Relaxed structures from a DFT study of SiFI adsorbed on Si/Ti-terminated C54-TiSi2(131) (axes a < b < c)

They can include metastable forms and reference structures, such as a clean host or a free molecule. Learned potentials proposed many of the starting structures, and made any amorphous part.

A slab (FISi49Ti24), relaxed in rev-vdW-DF2 with the first 36 atoms held:
75
Lattice="11.2998 0 0 -0.3276 9.7828 0 0 0 22.5" pbc="T T F"
Ti 2.534 0.134 6.02
Si -0.004 1.211 6
Si 8.731 2.317 6.04
Ti 6.192 3.394 6.02
Si 3.653 4.472 6
Si 1.088 5.578 6.04
Ti 9.849 6.655 6.02
Si 7.311 7.733 6
Si 4.746 8.839 6.04
Si 6.667 0.95 6.576
Si 4.103 2.057 6.615
Ti 1.564 3.134 6.596
Si 10.325 4.211 6.576
Si 7.76 5.317 6.615
Ti 5.221 6.395 6.596
Si 2.682 7.472 6.576
Si 0.117 8.578 6.615
Ti 8.879 9.656 6.596
Si 4.083 0.167 8.302
Si 1.518 1.274 8.342
Ti 10.279 2.351 8.322
Si 7.74 3.428 8.302
Si 5.175 4.535 8.342
Ti 2.636 5.612 8.322
Si 0.098 6.689 8.302
Si 8.832 7.796 8.342
Ti 6.294 8.873 8.322
Si 8.189 1.013 8.918
Ti 5.651 2.09 8.898
Si 3.112 3.168 8.878
Si 0.547 4.274 8.918
Ti 9.308 5.351 8.898
Si 6.769 6.428 8.878
Si 4.204 7.535 8.918
Ti 1.666 8.612 8.898
Si 10.427 9.69 8.878
Si 0.528 2.368 10.601
Si 9.304 3.469 10.593
Si 4.145 5.657 10.594
Si 7.825 8.915 10.63
Si 5.588 0.276 10.709
Ti 3.045 1.334 10.688
Ti 6.703 4.598 10.708
Si 1.604 6.787 10.687
Ti 10.355 7.85 10.675
Ti 9.733 1.028 11.222
Si 7.23 2.158 11.199
Ti 2.073 4.302 11.202
Si 10.885 5.405 11.176
Ti 5.741 7.566 11.24
Si 3.235 8.676 11.174
Si 4.598 3.271 11.294
Si 8.278 6.519 11.289
Si 0.621 9.776 11.28
Ti 10.822 3.499 12.838
Si 8.44 4.436 12.772
Ti 7.124 0.335 12.912
Si 5.456 5.692 12.901
Ti 3.112 6.815 12.887
Si 0.667 7.787 12.909
Si 4.676 1.344 12.97
Si 1.986 2.459 12.969
Si 9.31 8.972 13.016
Ti 2.538 0.002 13.453
Si -0.034 1.028 13.503
Ti 6.248 3.365 13.543
Si 3.506 4.333 13.538
Si 1.08 5.351 13.51
Si 7.206 7.721 13.49
Si 4.684 8.694 13.492
Si 8.821 2.07 13.582
Ti 9.862 6.465 13.553
Si 7.43 5.651 14.539
F 8.923 5.979 15.45
I 6.417 4.006 16.366

A slab (FISi49Ti24), relaxed in rev-vdW-DF2 with the first 36 atoms held:
75
Lattice="11.2998 0 0 -0.3276 9.7828 0 0 0 22.5" pbc="T T F"
Ti 2.534 0.134 6.02
Si -0.004 1.211 6
Si 8.731 2.317 6.04
Ti 6.192 3.394 6.02
Si 3.653 4.472 6
Si 1.088 5.578 6.04
Ti 9.849 6.655 6.02
Si 7.311 7.733 6
Si 4.746 8.839 6.04
Si 6.667 0.95 6.576
Si 4.103 2.057 6.615
Ti 1.564 3.134 6.596
Si 10.325 4.211 6.576
Si 7.76 5.317 6.615
Ti 5.221 6.395 6.596
Si 2.682 7.472 6.576
Si 0.117 8.578 6.615
Ti 8.879 9.656 6.596
Si 4.083 0.167 8.302
Si 1.518 1.274 8.342
Ti 10.279 2.351 8.322
Si 7.74 3.428 8.302
Si 5.175 4.535 8.342
Ti 2.636 5.612 8.322
Si 0.098 6.689 8.302
Si 8.832 7.796 8.342
Ti 6.294 8.873 8.322
Si 8.189 1.013 8.918
Ti 5.651 2.09 8.898
Si 3.112 3.168 8.878
Si 0.547 4.274 8.918
Ti 9.308 5.351 8.898
Si 6.769 6.428 8.878
Si 4.204 7.535 8.918
Ti 1.666 8.612 8.898
Si 10.427 9.69 8.878
Si 0.524 2.369 10.597
Si 9.294 3.486 10.618
Si 4.148 5.66 10.589
Si 7.832 8.916 10.623
Si 5.597 0.272 10.698
Ti 3.047 1.329 10.673
Si 1.602 6.783 10.685
Ti 10.371 7.85 10.662
Ti 6.703 4.614 10.759
Ti 9.73 1.039 11.228
Si 7.233 2.158 11.188
Ti 2.087 4.292 11.182
Si 10.884 5.396 11.184
Ti 5.747 7.565 11.22
Si 3.237 8.676 11.171
Si 4.595 3.262 11.276
Si 8.291 6.534 11.332
Si 0.62 9.78 11.277
Ti 7.124 0.324 12.904
Si 1.976 2.445 12.943
Ti 10.831 3.487 12.852
Si 8.476 4.417 12.907
Si 5.439 5.706 12.941
Ti 3.108 6.811 12.876
Si 0.682 7.796 12.872
Si 4.672 1.306 12.952
Si 9.312 8.979 12.999
Ti 6.219 3.325 13.417
Si 11.263 1.019 13.517
Si 3.514 4.315 13.527
Si 1.106 5.324 13.483
Si 7.222 7.718 13.492
Si 4.702 8.663 13.496
Ti 2.212 9.773 13.457
Si 8.8 2.067 13.614
Ti 9.865 6.486 13.606
Si 7.262 5.624 14.57
F 7.023 5.476 16.164
I 10.155 6.811 16.202
